Relaxed surfaces of CaGaP (P4/nmm)

Miller indices refer to the conventional cell with roughly a = 4.0 Å, c = 8.3 Å. A slab's termination, or an adsorbate's site, needn't be the most stable one. Unless it was free, the lattice is the bulk crystal's, which may come from another functional.

A (001) slab (4 Ca, 4 Ga and 4 P atoms), relaxed in r2SCAN:
12
Lattice="4.0665 0 0 0 4.0665 0 0 0 29.13" pbc="T T F"
P 1.017 1.017 7.538
Ca 3.05 3.05 7.608
Ga 1.017 1.017 9.798
Ga 3.05 3.05 10.842
Ca 1.017 1.017 13.127
P 3.05 3.05 13.087
P 1.017 1.017 16.043
Ca 3.05 3.05 16.003
Ga 1.017 1.017 18.288
Ga 3.05 3.05 19.332
Ca 1.017 1.017 21.522
P 3.05 3.05 21.592

A (110) slab (10 Ca, 10 Ga and 10 P atoms), relaxed in r2SCAN:
30
Lattice="5.7509 0 0 0 8.4829 0 0 0 26.5217" pbc="T T F"
P 2.875 1.529 7.37
P 0 6.954 7.37
Ca 0 1.406 7.56
Ca 2.875 7.077 7.56
Ga 2.875 3.69 7.954
Ga 0 4.793 7.954
Ca 2.875 1.385 10.394
P 0 1.479 10.385
P 2.875 7.004 10.385
Ca 0 7.097 10.394
Ga 0 3.743 10.476
Ga 2.875 4.739 10.476
Ca 0 1.418 13.261
P 2.875 1.504 13.261
Ga 2.875 3.752 13.261
Ga 0 4.731 13.261
P 0 6.979 13.261
Ca 2.875 7.065 13.261
Ga 0 3.743 16.045
Ga 2.875 4.739 16.045
Ca 2.875 1.385 16.128
P 0 1.479 16.137
P 2.875 7.004 16.137
Ca 0 7.097 16.128
Ga 2.875 3.69 18.568
Ga 0 4.793 18.568
Ca 0 1.406 18.962
Ca 2.875 7.077 18.962
P 2.875 1.529 19.152
P 0 6.954 19.152

A (111) slab (10 Ca, 10 Ga and 10 P atoms), relaxed in r2SCAN:
30
Lattice="5.7509 0 0 2.8754 8.957 0 0 0 28.3134" pbc="T T F"
P 5.429 5.819 8.185
Ca 2.557 6.316 8.24
P 5.53 0.004 9.032
Ga 4.441 3.975 9.152
Ca 5.509 8.781 9.174
Ga 5.722 2.009 10.079
Ga 2.368 2.802 10.778
P 2.944 5.085 10.832
Ca 5.874 5.476 11.186
Ca 2.826 8.037 11.843
P 5.697 8.104 11.917
Ga 3.05 1.239 12.79
Ga 5.576 2.174 12.941
P 5.797 4.298 13.733
Ca 2.926 4.361 13.714
Ca 5.7 7.091 14.6
P 2.829 7.154 14.58
Ga 0.175 0.321 15.373
Ga 2.701 1.256 15.524
P 2.929 3.349 16.397
Ca 5.8 3.415 16.47
Ca 2.752 5.976 17.128
P 5.682 6.367 17.482
Ga 6.258 8.651 17.536
Ga 5.78 0.486 18.234
Ca 3.117 2.671 19.139
Ga 4.185 7.477 19.162
P 5.972 2.491 19.282
Ca 6.07 5.136 20.074
P 3.197 5.633 20.128

A (210) slab (12 Ca, 12 Ga and 12 P atoms), relaxed in r2SCAN:
36
Lattice="8.4829 0 0 0 9.0929 0 0 0 25.0222" pbc="T T F"
P 6.685 8.885 7.479
Ca 1.002 8.852 7.577
P 1.567 2.354 8.285
Ca 7.169 2.432 8.469
Ga 4.989 0.26 8.877
Ga 3.734 2.529 8.946
P 6.997 5.03 9.313
Ca 1.389 4.924 9.444
Ga 4.79 4.862 9.713
P 1.536 7.688 10.042
Ca 7.138 7.675 10.218
Ga 3.811 7.4 10.253
Ca 1.401 1.357 11.133
P 6.964 1.369 11.155
Ga 4.726 1.599 11.497
P 1.482 4.071 12.096
Ca 7.095 4.095 12.123
Ga 3.755 4.024 12.196
Ga 4.728 6.888 12.826
Ca 1.388 6.817 12.899
P 7.001 6.841 12.927
Ga 3.757 0.219 13.525
P 1.519 0.45 13.867
Ca 7.082 0.461 13.889
Ca 1.345 3.236 14.805
Ga 4.671 3.511 14.77
P 6.947 3.223 14.981
Ga 3.693 6.05 15.309
Ca 7.094 5.987 15.578
P 1.486 5.881 15.71
Ga 3.494 1.558 16.145
Ga 4.749 8.383 16.076
Ca 1.313 8.48 16.553
P 6.916 8.557 16.737
Ca 7.481 2.06 17.445
P 1.798 2.027 17.543
